Relaxed structures: Pna21 CdP2(100) on P21/c TaON(100)

1 cell of CdP2(100) on 1 of TaON(100), with [001] along [010]; the film is strained by −2.7% and −4.2% in the plane and +3.3% along its normal. The learned potential PET-MAD placed the film on the substrate, for up to three pairs of terminations. DFT then relaxed up to 6 Å on each side of the interface, with the rest of the substrate held and the rest of the film rigid, and the same atoms of each slab alone.

The interface (8 Cd, 16 N, 16 O, 16 P and 16 Ta atoms), relaxed in r2SCAN+rVV10:
72
Lattice="5.0313 0 0 0 5.1739 0 0 0 53.76" pbc="T T F"
O 1.169 0.209 7.392
O 1.349 2.797 7.392
Ta 2.158 1.401 8.534
Ta 0.357 3.987 8.537
N 3.767 0.172 9.125
N 3.779 2.757 9.127
N 1.295 0.059 9.879
N 1.22 2.645 9.88
Ta 4.754 1.399 10.494
Ta 2.793 3.986 10.492
O 3.395 2.288 11.62
O 4.152 4.875 11.619
O 0.858 1.373 12.273
O 1.659 3.96 12.271
Ta 2.291 2.242 13.376
Ta 0.225 4.829 13.376
N 3.742 0.995 14.108
N 3.805 3.582 14.108
N 1.29 0.886 14.667
N 1.226 3.473 14.667
Ta 4.807 2.226 15.398
Ta 2.74 4.813 15.398
O 4.168 0.496 16.522
O 3.379 3.083 16.522
O 0.864 2.208 17.14
O 1.652 4.795 17.14
Ta 0.225 0.478 18.264
Ta 2.291 3.065 18.264
N 3.742 1.818 18.996
N 3.805 4.405 18.996
N 1.29 1.709 19.555
N 1.226 4.296 19.555
Ta 2.74 0.463 20.286
Ta 4.807 3.049 20.286
O 4.176 1.328 21.405
O 3.376 3.912 21.404
O 1.648 0.441 22.043
O 0.885 3.027 22.041
Ta 0.265 1.321 23.159
Ta 2.263 3.904 23.166
N 3.817 0.065 23.788
N 3.767 2.671 23.805
N 1.293 2.564 24.526
N 1.239 5.154 24.518
Ta 2.851 1.339 25.088
Ta 4.716 3.937 25.17
O 3.934 2.417 26.284
O 3.586 5.042 26.259
Cd 4.447 1.184 28.218
P 1.138 4.456 28.214
P 2.49 0.357 29.585
P 0.066 3.178 29.575
P 3.555 4.104 30.796
Cd 1.803 2.273 31.195
Cd 4.295 4.874 33.081
P 1.034 1.528 33.482
P 2.533 0.556 34.727
P 0.014 3.001 34.663
P 3.55 2.03 35.913
Cd 1.778 3.861 36.309
Cd 4.292 1.264 38.208
P 1.037 4.612 38.606
P 0.013 3.138 39.786
P 2.527 0.409 39.858
P 3.553 4.109 41.036
Cd 1.776 2.281 41.432
Cd 4.308 4.907 43.293
P 1.042 1.533 43.713
P 4.986 2.993 44.868
P 2.607 0.66 44.958
Cd 1.988 3.741 46.12
P 3.728 1.915 46.315

The strained slab of Pna21 CdP2(100) alone (8 Cd and 16 P atoms), relaxed in r2SCAN+rVV10:
24
Lattice="5.0313 0 0 0 5.1739 0 0 0 32" pbc="T T F"
P 1.259 4.47 6.926
Cd 4.572 1.131 7.108
P 0.144 3.219 8.291
P 2.528 0.388 8.359
P 3.618 4.119 9.534
Cd 1.855 2.307 9.951
Cd 4.355 4.867 11.822
P 1.095 1.521 12.223
P 0.075 2.994 13.405
P 2.594 0.549 13.469
P 3.611 2.022 14.654
Cd 1.839 3.854 15.051
Cd 4.353 1.256 16.95
P 1.097 4.604 17.348
P 0.073 3.13 18.528
P 2.588 0.401 18.599
P 3.613 4.102 19.778
Cd 1.837 2.274 20.174
Cd 4.369 4.9 22.035
P 1.103 1.526 22.454
P 0.016 2.986 23.61
P 2.667 0.653 23.7
Cd 2.049 3.734 24.862
P 3.789 1.908 25.056
